Relaxed structures: P63/mmc BN(0001) on C2/c CaGa4O7(20-1)

13 cells of BN(0001) on 1 of CaGa4O7(20-1), with [2-750] along [112]; the film is strained by +1.1% and −4.6% in the plane and −0.8% along its normal. The learned potential PET-MAD placed the film on the substrate, for up to three pairs of terminations. DFT then relaxed up to 6 Å on each side of the interface, with the rest of the substrate held and the rest of the film rigid, and the same atoms of each slab alone.

The strained slab of P63/mmc BN(0001) alone (78 B and 78 N atoms), relaxed in r2SCAN+rVV10:
156
Lattice="8.7373 0 0 3.9803 7.7781 0 0 0 30.24" pbc="T T F"
N 4.653 2.522 6.744
N 6.429 0.731 6.789
B 4.242 3.903 6.815
N 2.874 4.312 6.759
B 11.206 5.696 6.796
N 9.839 6.106 6.833
B 9.434 7.49 6.829
B 3.685 1.507 6.906
B 6.013 2.11 6.881
N 3.442 6.714 6.885
N 4.093 0.125 6.951
B 7.782 0.314 6.977
B 1.918 3.305 7.007
N 5.204 4.915 7.011
N 2.332 1.925 7.085
N 6.966 3.116 7.141
B 8.889 5.102 7.112
B 4.792 6.295 7.082
B 1.365 0.911 7.239
N 8.734 1.32 7.243
B 8.33 2.704 7.231
N 9.305 3.723 7.202
B 6.559 4.499 7.174
B 7.118 6.896 7.195
N 7.532 5.516 7.277
N 5.753 7.306 7.292
B 4.656 2.518 10.241
N 4.247 3.898 10.219
B 2.885 4.312 10.242
N 11.211 5.691 10.192
N 9.437 7.484 10.215
B 4.1 0.123 10.342
B 6.426 0.723 10.276
N 3.686 1.501 10.281
N 6.017 2.103 10.29
B 9.851 6.106 10.279
B 3.438 6.706 10.334
N 7.782 0.306 10.382
B 2.332 1.919 10.417
N 1.921 3.299 10.372
B 5.207 4.91 10.403
B 8.746 1.32 10.522
B 6.976 3.115 10.47
B 9.302 3.716 10.485
N 6.561 4.492 10.533
N 8.892 5.095 10.463
B 7.532 5.51 10.531
N 4.792 6.288 10.468
N 7.123 6.891 10.532
B 5.76 7.304 10.544
N 1.37 0.906 10.568
N 8.334 2.699 10.568
N 4.111 0.161 13.709
B 7.791 0.343 13.71
N 6.433 0.76 13.709
B 1.376 0.941 13.71
N 8.756 1.358 13.709
B 3.698 1.539 13.71
N 2.341 1.956 13.709
B 6.021 2.137 13.71
N 4.663 2.554 13.709
B 8.343 2.736 13.71
N 6.986 3.153 13.709
B 1.928 3.334 13.71
N 9.308 3.751 13.709
B 4.251 3.932 13.71
N 2.894 4.349 13.709
B 6.573 4.531 13.71
N 5.216 4.948 13.709
B 8.896 5.129 13.71
N 7.539 5.546 13.709
B 11.218 5.727 13.71
N 9.861 6.144 13.709
B 4.804 6.326 13.71
N 12.183 6.743 13.709
B 7.126 6.924 13.71
N 5.769 7.341 13.709
B 9.448 7.522 13.71
B 4.108 0.157 16.92
N 7.788 0.338 16.919
B 6.43 0.756 16.92
N 1.373 0.936 16.919
B 8.753 1.354 16.92
N 3.695 1.535 16.919
B 2.338 1.952 16.92
N 6.018 2.133 16.919
B 4.66 2.55 16.92
N 8.34 2.731 16.919
B 6.983 3.149 16.92
N 1.925 3.329 16.919
B 9.305 3.747 16.92
N 4.248 3.928 16.919
B 2.89 4.345 16.92
N 6.57 4.526 16.919
B 5.213 4.944 16.92
N 8.893 5.125 16.919
B 7.535 5.542 16.92
N 11.215 5.723 16.919
B 9.858 6.14 16.92
N 4.801 6.321 16.919
B 12.18 6.739 16.92
N 7.123 6.919 16.919
B 5.766 7.337 16.92
N 9.445 7.518 16.919
N 4.127 0.177 20.215
B 7.807 0.358 20.214
N 6.449 0.775 20.215
B 1.392 0.956 20.214
N 8.772 1.373 20.215
B 3.715 1.554 20.214
N 2.357 1.972 20.215
B 6.037 2.153 20.214
N 4.679 2.57 20.215
B 8.36 2.751 20.214
N 7.002 3.168 20.215
B 1.945 3.349 20.214
N 9.324 3.767 20.215
B 4.267 3.948 20.214
N 2.909 4.365 20.215
B 6.59 4.546 20.214
N 5.232 4.963 20.215
B 8.912 5.144 20.214
N 7.554 5.562 20.215
B 11.235 5.743 20.214
N 9.877 6.16 20.215
B 4.82 6.341 20.214
N 3.462 6.758 20.215
B 7.142 6.939 20.214
N 5.785 7.357 20.215
B 9.465 7.538 20.214
B 4.112 0.125 23.52
N 7.792 0.306 23.518
B 6.435 0.723 23.52
N 1.377 0.904 23.518
B 8.757 1.322 23.52
N 3.7 1.503 23.518
B 2.342 1.92 23.52
N 6.022 2.101 23.518
B 4.665 2.518 23.52
N 8.345 2.699 23.518
B 6.987 3.117 23.52
N 1.93 3.297 23.518
B 9.31 3.715 23.52
N 4.252 3.896 23.518
B 2.895 4.313 23.52
N 6.575 4.494 23.518
B 5.217 4.912 23.52
N 8.897 5.092 23.518
B 7.54 5.51 23.52
N 11.22 5.691 23.518
B 9.862 6.108 23.52
N 4.805 6.289 23.518
B 3.447 6.706 23.52
N 7.128 6.887 23.518
B 5.77 7.305 23.52
N 9.45 7.486 23.518
